Relaxed structures: amorphous Si64B24Al7Mg5 oxide

A learned potential made each cell by melting and quenching, and DFT then relaxed it at 0 K.

A cell of the glass, with its volume free (Al3B9Mg2O66Si23), relaxed in r2SCAN+rVV10:
103
Lattice="11.3229 0 0 0 11.3229 0 0 0 11.3229" pbc="T T T"
O 5.829 1.173 0.118
O 9.883 9.543 0.052
O 8.166 2.923 0.189
B 7.971 7.55 0.177
B 11.012 8.775 0.24
O 10.078 4.672 0.271
Si 2.546 3.198 0.453
O 1.657 6.339 0.604
Si 5.556 10.989 0.633
Si 9.009 3.933 1.2
Si 2.807 0.258 1.32
O 2.844 1.854 1.302
O 7.555 7.968 1.308
O 0.483 8.838 1.309
O 2.787 4.444 1.475
B 2.567 5.787 1.454
O 6.829 10.501 1.536
O 4.262 11.013 1.665
O 7.795 4.853 1.814
O 3.246 6.575 2.334
O 1.682 10.967 2.267
O 9.769 3.085 2.386
Si 7.209 9.212 2.379
Si 0.715 9.741 2.646
O 5.272 5.034 2.95
Si 6.857 4.713 3.135
O 10.65 10.385 3.129
O 6.011 8.63 3.276
O 8.504 9.481 3.267
Si 3.978 5.812 3.585
B 9.398 10.465 3.629
O 6.974 3.187 3.653
O 1.361 8.746 3.749
Si 10.634 2.986 3.758
O 0.333 1.728 3.892
O 0.186 4.348 3.889
O 7.531 5.672 4.235
O 2.753 5.077 4.377
O 9.013 0.153 4.452
O 4.64 6.849 4.637
O 2.795 1.65 4.744
B 6.398 2.609 4.744
Si 5.743 8.019 4.752
Si 1.214 5.055 4.934
B 8.068 6.735 4.902
O 9.576 2.726 4.987
O 9.401 6.9 5.005
Si 1.276 1.137 5.088
O 5.108 2.902 5.091
O 1.299 10.85 5.067
O 0.628 6.504 5.33
Si 1.231 9.275 5.298
Si 8.751 1.412 5.429
O 7.175 7.65 5.418
O 7.159 1.756 5.493
Si 3.986 1.957 5.798
O 5.05 9.07 5.759
O 11.121 8.814 5.892
Si 10.643 7.237 6.014
O 4.787 0.551 6.111
O 1.129 4.161 6.281
O 2.438 8.817 6.29
O 0.823 1.471 6.583
Si 3.927 8.779 6.881
O 9.07 0.954 6.964
O 3.378 2.503 7.17
B 1.578 4.442 7.543
O 10.255 6.871 7.492
Si 5.315 11.29 7.494
O 6.89 10.889 7.555
O 2.384 5.539 7.669
O 4.188 7.433 7.727
Al 1.835 2.02 7.863
O 4.255 10.05 7.892
Si 8.212 0.286 8.135
O 1.274 3.554 8.548
Si 3.351 6.378 8.628
O 5.07 0.895 8.795
O 2.143 0.727 9.046
O 9.122 10.592 9.01
O 7.751 1.501 9.269
Mg 9.959 6.744 9.308
O 10.042 2.893 9.538
O 4.288 5.431 9.519
O 5.764 3.573 9.611
O 2.391 7.289 9.598
O 0.264 5.614 9.741
Mg 3.881 10.839 9.696
Al 5.999 1.895 9.902
B 4.57 4.125 9.891
O 0.242 10.978 10.021
B 1.503 0.125 10.067
Al 11.212 3.964 10.32
Si 8.933 2.12 10.36
O 8.402 7.111 10.427
Si 10.003 10.801 10.36
Si 1.159 6.733 10.478
O 11.304 7.901 10.537
O 3.63 3.367 10.573
O 5.221 10.012 10.75
O 9.479 0.786 11.104
O 2.392 11.059 11.093
O 1.063 3.087 11.227

A cell of the glass, with its volume free (Al2B8Mg2O63Si23), relaxed in r2SCAN+rVV10:
98
Lattice="11.0426 0 0 0 11.0426 0 0 0 11.0426" pbc="T T T"
O 5.967 5.015 0.035
Si 8.89 7.821 0.134
O 10.353 8.503 0.05
O 10.334 2.825 0.2
O 4.185 8.988 0.211
O 3.218 0.145 0.277
O 3.054 6.477 0.262
O 1.608 8.647 0.436
B 4.294 10.352 0.35
O 5.533 10.906 0.493
O 7.82 0.624 0.754
Si 3.041 7.997 0.807
B 0.357 8.472 0.925
Al 0.227 4.064 1.001
B 6.653 11.034 1.199
O 10.324 5.485 1.3
Si 6.244 5.13 1.62
O 8.528 7.407 1.641
B 8.327 0.237 2.001
O 7.793 4.962 2.012
O 5.652 6.578 2.076
Si 9.087 5.929 2.155
O 0.17 8.23 2.26
O 5.471 3.949 2.415
O 3.326 7.905 2.403
O 7.003 10.636 2.495
O 0.632 3.437 2.572
O 9.347 0.196 2.776
O 3.147 2.983 3.053
Si 4.456 6.984 3.101
Si 4.272 4.037 3.493
O 3.809 5.591 3.613
Si 1.64 3.029 3.7
O 9.528 6.126 3.712
Si 0.113 8.85 3.724
O 0.881 10.253 3.732
O 9.527 8.779 4.196
Mg 8.227 10.438 4.227
O 5.079 7.875 4.284
O 3.406 0.114 4.403
O 1.31 1.645 4.496
Si 1.776 0.124 4.729
Si 9.086 7.244 4.765
O 1.831 4.148 4.884
O 0.804 7.92 4.886
O 4.757 3.636 5.001
O 7.52 7.026 5.008
O 5.49 1.029 5.212
B 4.383 0.163 5.335
Si 6.263 7.988 5.364
O 6.88 9.461 5.448
O 8.309 0.672 5.719
Si 5.597 2.567 5.823
O 7.134 3.005 5.863
O 9.969 7.16 6.13
B 0.225 7.582 6.089
O 1.649 10.562 6.217
Si 8.386 2.114 6.402
O 9.663 3.095 6.355
Si 2.015 4.486 6.425
O 4.408 10.486 6.513
O 2.811 5.891 6.736
O 5.603 7.41 6.735
Mg 6.628 10.88 6.704
O 0.545 4.788 6.991
O 5.083 2.338 7.348
O 2.704 3.309 7.289
O 0.929 7.717 7.258
Al 2.869 10.02 7.306
Si 10.317 3.993 7.554
Si 2.22 6.944 7.821
O 3.367 8.235 7.823
O 8.073 1.745 7.999
O 9.361 5.205 8.025
Si 4.992 7.887 8.125
O 8.049 7.723 8.19
Si 3.918 2.968 8.301
O 7.952 10.493 8.376
O 5.872 9.172 8.62
B 8.598 0.684 8.702
O 10.78 2.959 8.678
O 6.953 5.315 8.683
Si 8.327 6.17 8.75
O 2.652 10.58 8.872
O 4.503 4.292 9.001
Si 7.481 9.04 8.98
O 1.961 6.287 9.234
O 4.969 6.8 9.291
O 3.476 1.949 9.436
O 9.622 0.762 9.551
Si 5.598 5.315 9.555
Si 2.552 0.706 9.946
Si 10.69 1.97 9.968
O 1.053 1.199 10.18
O 8.794 6.48 10.262
B 2.137 5.763 10.529
O 7.813 8.888 10.547
O 1.493 4.694 10.968

A cell of the glass, with its volume free (Al3B9MgO65Si23), relaxed in r2SCAN+rVV10:
101
Lattice="11.4285 0 0 0 11.4285 0 0 0 11.4285" pbc="T T T"
Si 9.546 10.662 0.338
Si 7.295 3.641 0.387
O 5.745 4.109 0.541
O 11.134 10.978 0.503
O 10.961 2.127 0.554
Si 4.126 4.307 0.64
O 9.201 9.109 0.599
O 8.402 4.803 0.65
Si 9.771 5.601 0.939
O 3.796 5.76 1.245
O 8.659 0.126 1.345
O 3.299 8.364 1.294
O 7.559 2.504 1.499
O 3.394 3.146 1.538
O 10.932 4.786 1.743
B 11.07 2.153 1.934
O 9.366 6.851 1.89
O 1.424 6.666 2.02
Si 8.873 8.364 1.982
Si 3.051 6.969 2.08
Si 8.472 1.437 2.277
O 7.285 8.439 2.38
O 0.902 2.116 2.47
O 9.942 2.016 2.699
Si 2.277 2.942 2.694
Si 0.631 5.455 2.729
O 1.765 4.391 3.171
O 9.657 9.193 3.176
O 7.666 1.024 3.612
O 3.559 7.076 3.572
B 6.886 8.379 3.689
O 3.042 2.193 3.93
O 11.242 5.84 4.053
O 5.74 8.594 4.237
O 5.472 0.143 4.34
B 6.597 1.001 4.417
B 9.122 9.164 4.416
O 8.071 8.136 4.588
Al 4.24 7.976 4.889
B 2.78 2.145 5.24
O 9.351 9.939 5.453
O 6.417 1.733 5.606
Si 0.084 6.304 5.569
O 1.331 7.303 5.577
O 3.149 9.105 5.704
Si 5.093 0.741 5.84
O 1.712 2.729 5.887
O 7.824 5.48 5.87
Al 8.526 7.021 5.928
O 3.638 1.474 6.106
O 3.063 4.923 6.064
O 10.209 7.032 6.087
O 4.787 6.942 6.192
Si 1.843 8.569 6.447
O 0.444 5.005 6.521
O 0.569 9.579 6.585
Si 1.791 4.157 6.663
O 5.537 4.441 6.712
Si 4.366 5.561 6.816
Si 7.054 4.818 7.108
Al 8.894 9.81 7.112
O 5.2 11.201 7.1
O 0.937 0.438 7.228
B 0.271 10.767 7.161
O 8.237 8.118 7.358
O 7.751 3.525 7.734
O 7.66 10.729 7.795
O 10.327 10.711 7.848
Mg 2.36 1.447 7.932
O 2.073 8.001 7.967
O 2.157 3.725 8.244
O 7.034 5.969 8.287
Si 6.259 11.267 8.339
O 3.995 5.616 8.406
O 9.105 1.631 8.638
Si 7.677 7.362 8.744
O 6.451 1.389 8.768
Si 7.702 2.409 8.878
Si 9.965 0.371 9.083
Si 2.873 4.869 9.281
O 11.197 7.602 9.279
O 3.214 0.706 9.422
Si 1.402 7.526 9.353
O 6.66 8.291 9.498
O 5.643 10.402 9.55
O 11.364 0.891 9.693
O 1.762 5.968 9.669
O 8.922 7.122 9.706
B 5.592 9.068 9.824
B 10.234 6.958 10.003
O 9.163 10.956 10.214
O 7.599 3.084 10.336
O 4.547 8.472 10.438
O 1.905 8.509 10.519
B 2.87 0.319 10.632
O 3.489 4.149 10.57
O 10.543 6.138 11.046
Si 0.35 0.911 11.265
Si 3.256 9.029 11.261
O 3.302 10.621 11.318
O 1.919 1.052 11.393

A cell of the glass, with its volume free (Al2B8Mg2O63Si23), relaxed in r2SCAN+rVV10:
98
Lattice="10.9466 0 0 0 10.9466 0 0 0 10.9466" pbc="T T T"
O 5.829 8.229 0.126
Si 7.297 1.543 0.371
O 5.758 1.985 0.411
O 10.852 2.632 0.705
Si 0.252 4.229 0.737
Si 2.054 8.789 0.69
O 7.323 10.929 0.805
Si 6.617 7.024 0.891
Si 4.298 2.333 1.042
O 9.913 0.305 1.092
O 5.682 5.731 1.108
Si 8.722 10.164 1.111
O 4.651 10.278 1.3
O 8.283 2.339 1.398
O 1.748 4.392 1.377
O 2.269 7.421 1.554
Si 9.833 1.832 1.665
O 4.483 3.796 1.653
O 2.121 10.062 1.722
O 10.177 4.83 1.906
B 5.388 4.753 2.024
O 3.67 1.408 2.227
B 3.323 7.123 2.344
O 7.172 7.48 2.344
Si 3.47 10.741 2.382
O 8.72 9.544 2.596
O 4.245 8.059 2.728
Si 2.186 4.886 2.831
O 3.495 5.849 2.825
O 9.758 7.187 2.908
O 10.312 1.974 3.195
O 6.041 4.592 3.229
Si 10.428 5.767 3.197
Si 8.442 8.068 3.153
O 1.069 5.898 3.446
O 2.346 3.644 3.834
O 8.252 1.183 4.088
O 3.387 10.577 4.057
Si 4.805 7.909 4.269
B 7.06 1.397 4.416
B 6.055 5.29 4.4
O 5.623 6.564 4.479
O 5.815 9.179 4.54
O 5.857 1.574 4.7
O 9.973 5.226 4.684
O 8.177 8.109 4.746
Si 9.927 1.712 4.783
O 3.559 7.978 5.25
O 0.552 2.188 5.281
Si 1.778 3.185 5.271
Mg 4.232 0.988 5.43
O 6.536 4.716 5.541
Al 2.891 9.527 5.539
Si 7.033 8.91 5.578
O 9.992 0.321 5.655
O 9.084 2.803 5.721
O 3.084 2.533 6.001
Si 10.868 5.418 6.033
O 1.264 9.35 5.988
O 1.304 4.524 6.134
O 7.624 10.275 6.191
O 0.227 6.93 6.386
O 6.431 8.008 6.759
O 3.774 10.439 6.824
Si 9.138 10.494 6.76
Si 0.379 8.448 6.945
O 9.833 9.077 7.063
Si 8.978 3.443 7.168
Si 6.313 4.721 7.156
O 10.009 4.728 7.277
O 4.821 4.327 7.549
Al 3.782 2.98 7.57
O 7.466 3.655 7.627
B 6.964 7.377 7.842
O 4.748 1.545 7.877
O 6.758 6.046 7.981
O 8.935 0.296 8.194
Si 4.096 0.123 8.327
O 9.676 2.532 8.375
O 1.016 8.401 8.46
O 2.331 2.898 8.674
Mg 0.463 3.769 8.683
O 7.696 8.098 8.731
B 8.843 1.468 8.854
O 2.74 0.582 9.167
O 5.019 10.24 9.416
O 10.111 7.368 9.479
B 2.729 1.897 9.591
B 0.311 8.116 9.595
O 7.967 1.709 9.843
Si 8.64 7.758 10.002
O 0.198 4.785 10.217
O 3.283 8.818 10.591
O 3.225 2.289 10.78
O 0.685 8.609 10.823
Si 4.763 9.432 10.843
O 7.894 6.637 10.906
O 8.858 9.071 10.906

A cell of the glass, with its volume free (Al3B9Mg2O66Si23), relaxed in r2SCAN+rVV10:
103
Lattice="11.4271 0 0 0 11.4271 0 0 0 11.4271" pbc="T T T"
Si 0.908 4.848 0.113
O 2.709 10.15 0.13
B 3.903 10.686 0.499
O 10.021 9.924 0.599
O 9.832 3.409 1.09
O 4.63 2.164 1.308
O 6.382 4.876 1.287
O 0.415 4.579 1.6
O 4.386 10.479 1.752
B 10.203 10.183 1.928
B 10.694 3.967 2.058
O 11.206 11.054 2.278
B 3.573 9.93 2.698
Si 4.448 2.699 2.789
O 3.591 4.082 2.826
O 3.339 8.592 2.767
O 9.402 9.577 2.837
Si 6.406 4.802 2.884
O 5.93 3.268 3.329
O 10.425 3.931 3.345
B 2.783 0.682 3.641
O 7.071 0.75 3.563
O 1.519 1.183 3.59
O 2.925 10.744 3.594
Si 0.094 0.365 3.697
O 3.868 1.526 3.72
O 7.695 5.216 3.705
O 5.342 5.838 3.692
O 2.739 6.324 3.942
O 10.384 1.447 3.994
O 7.781 7.927 4.025
Si 3.81 5.139 4.077
Si 2.729 7.921 4.121
Si 8.88 9.046 4.278
O 1.225 8.358 4.433
Mg 7.177 2.331 4.606
Si 10.133 2.934 4.617
O 5.623 10.185 4.617
Al 7.037 6.546 4.668
Si 6.921 11.17 4.751
O 0.168 10.732 4.905
O 10.155 8.525 5.143
O 8.214 10.268 5.122
O 8.719 3.09 5.266
O 3.754 8.352 5.307
O 3.9 4.38 5.44
Si 0.198 9.179 5.373
O 11.319 3.251 5.684
Si 4.662 9.6 5.776
O 6.764 0.838 6.087
O 6.694 6.734 6.331
O 3.778 10.851 6.298
O 0.656 9.128 6.906
O 5.61 9.102 6.972
Mg 3.225 4.041 7.147
Si 0.068 3.303 7.273
Si 6.348 7.762 7.52
Si 6.7 0.856 7.731
O 1.461 3.868 7.748
Si 3.755 0.01 7.803
O 2.568 1.147 7.822
O 11.363 1.776 7.919
O 10.281 4.215 7.952
O 5.132 0.802 8.13
O 7.653 8.34 8.307
O 7.489 11.027 8.322
O 7.303 2.241 8.378
Al 0.042 9.627 8.407
O 9.812 9.775 8.509
O 4.204 4.712 8.56
O 5.388 7.104 8.614
Si 1.207 1.192 8.71
O 0.239 6.319 8.842
O 3.442 10.252 8.822
Si 8.264 9.733 8.875
Si 10.472 5.275 9.11
O 0.878 11.06 9.167
Si 4.332 6.086 9.285
O 2.891 6.897 9.35
O 9.123 5.95 9.625
O 1.031 8.662 9.656
Si 1.368 7.057 9.751
Si 7.371 2.855 9.879
Al 2.19 10.028 9.949
O 1.512 1.984 10.098
O 6.829 4.352 10.11
O 3.84 2.478 10.343
O 8.962 2.945 10.341
B 2.536 2.82 10.479
O 8.192 9.769 10.513
O 10.922 4.361 10.58
B 8.664 6.855 10.569
O 6.463 1.91 10.826
O 4.874 5.953 10.842
O 9.498 7.85 10.997
O 4.616 0.09 11.097
O 2.181 4.005 11.089
Si 4.925 1.656 11.236
B 9.84 3.501 11.178
Si 6.36 5.465 11.193
O 1.105 6.409 11.232
O 7.453 6.67 11.15
B 9.199 9.187 11.233

A cell of the glass, with its volume free (Al2B8Mg2O63Si23), relaxed in r2SCAN+rVV10:
98
Lattice="11.6246 0 0 0 11.6246 0 0 0 11.6246" pbc="T T T"
O 7.231 3.438 0.142
Si 10.558 2.169 0.361
Al 1.06 3.694 0.495
O 0.454 2.077 0.837
O 4.522 8.172 0.822
O 9.163 4.944 0.855
O 4.381 5.017 1.144
O 3.681 0.739 1.377
Si 5.281 1.048 1.443
O 9.311 2.411 1.37
Si 8.279 3.676 1.351
O 9.851 7.442 1.441
Si 7.135 10.272 1.65
O 0.848 4.903 1.676
B 5.44 7.997 1.843
O 6.52 8.832 1.996
O 8.639 10.508 2.149
O 6.137 11.452 2.126
O 5.508 2.429 2.172
B 3.026 0.613 2.581
Si 4.293 5.671 2.624
O 11.012 9.432 2.574
O 1.701 0.486 2.657
O 7.461 4.002 2.686
O 5.287 6.971 2.707
Si 10.595 7.87 2.811
O 10.731 0.412 2.874
Si 1.212 5.684 3.041
O 2.799 6.114 2.992
Si 10.017 10.622 3.04
O 0.3 7.044 3.093
Si 6.075 3.429 3.307
Si 0.467 0.93 3.619
O 4.973 4.569 3.607
O 3.873 0.596 3.683
O 0.417 2.479 3.868
O 9.413 7.848 3.947
O 10.002 4.292 4.136
O 1.007 4.86 4.388
O 9.701 10.342 4.612
B 3.905 11.242 4.642
O 6.394 2.645 4.658
Si 11.415 3.774 4.72
O 7.314 9.532 4.722
Si 8.845 8.999 4.943
O 0.623 0.118 5.034
O 2.768 10.674 5.117
O 5.098 10.804 5.086
O 7.413 0.588 5.213
B 7.307 1.961 5.4
Si 6.644 10.808 5.468
B 1.668 11.234 5.718
Mg 9.375 4.295 6.025
O 8.064 2.658 6.322
O 11.164 3.517 6.272
O 8.979 8.526 6.458
O 8.936 5.862 7.089
O 6.715 10.483 7.086
O 1.701 11.254 7.08
Si 8.978 7.34 7.558
O 6.358 1.132 7.772
Al 7.798 2.13 7.99
B 6.549 11.473 7.994
O 9.116 1.11 8.503
O 7.667 7.749 8.558
O 10.197 7.842 8.552
Si 1.265 11.005 8.576
O 0.6 9.526 8.726
O 0.13 0.442 9.031
O 7.34 3.3 9.136
O 6.718 11.033 9.341
Si 10.189 0.43 9.432
Si 10.853 9.049 9.36
O 9.793 10.379 9.442
O 2.561 11.022 9.547
Mg 8.001 9.61 9.852
Si 7.191 7.106 9.981
B 3.414 10.148 10.134
O 5.821 7.916 10.249
O 3.252 8.791 10.184
O 7.13 5.576 10.275
O 5.035 3.998 10.429
Si 6.655 4 10.37
O 3.741 6.29 10.63
O 4.552 10.631 10.719
Si 5.986 11.288 10.779
O 10.089 1.025 10.942
O 10.439 6.046 10.879
Si 4.307 7.766 10.894
O 8.373 7.842 10.929
O 10.904 8.602 10.919
O 2.482 3.967 11.2
Si 3.859 4.773 11.248
O 10.851 3.737 11.257
O 5.841 1.078 11.512
B 10.135 4.903 11.545
Si 9.907 7.457 11.49
O 7.126 10.389 11.598
